Crystal record: RbSc2Br7 (Cmmm)

RbSc2Br7 was built from RbSc2F7 (Cmmm; itself a constructed crystal) by replacing F by Br.

Our DFT code relaxed the cell in r2SCAN, with our DFT code's soft PAW datasets, plane waves to 500 eV, Gaussian smearing of 0.02 eV. That geometry also served for the hybrid HSE06 (our DFT code). A copy was also relaxed with PBEsol (our DFT code).

Computing times, on virtual CPUs of a shared AMD EPYC server
Method | k-points | One run
r2SCAN (our DFT code) | 3×3×5 | 32 s on 1 CPU
PBEsol (our DFT code) | 3×3×5 | 23 s on 1 CPU
r2SCAN+D3(BJ)-ATM (our DFT code) | 3×3×5 | 18 s on 1 CPU
MS0 (VASP) | 3×3×5 | not given
DD-PBE0 (VASP) | 2×2×3 | not given
HSE06 (our DFT code) | 2×2×3 | 52 s on 1 CPU
One run is the wall time to compute the 10-atom cell from scratch, at fixed geometry with those k-points, plus any analysis of its bands, orbitals and charges, which differs between methods. One run of DD-PBE0 (VASP) leaves out the run for its permittivity.

The formation energy's elemental references include the Br2 molecule.

Property | Method and value
Band gap (eV) | r2SCAN gives 2.17, HSE06 gives 2.99, PBEsol gives 1.82
Formation energy (eV/atom) | r2SCAN gives −1.996, PBEsol gives −1.810
Volume per atom (Å³) | r2SCAN gives 31.82, PBEsol gives 30.73
Bulk modulus (GPa) | PBEsol gives 33
Harmonic-mean electron mass (m_e) | r2SCAN gives 1.160, PBEsol gives 1.024
Long-wavelength refractive index | r2SCAN gives 2.02, PBEsol gives 2.13

In r2SCAN the gap is nearly direct; the valence edge is mainly Br p; the conduction edge is mainly Sc d.

At 0 K, r2SCAN finds no imaginary vibration at the zone centre, though the machine-learned potential PET-MAD-S 1.6 finds it unstable, with imaginary vibration in a supercell of 80 atoms (down to 30i cm⁻¹).

The crystal is orthorhombic (Cmmm). Its primitive cell in extended XYZ format, in Å:
10
Lattice="4.308 -6.9843 0 4.308 6.9843 0 0 0 5.2883" pbc="T T T"
Br 4.308 0 2.644
Br 4.308 -2.808 0
Br 4.308 2.808 0
Br 1.624 1.97 2.644
Br 6.992 -1.97 2.644
Br 1.624 -1.97 2.644
Br 6.992 1.97 2.644
Sc 4.308 -2.768 2.644
Sc 4.308 2.768 2.644
Rb 0 0 0

Sc has 7 Br at 2.64 to 2.80 Å.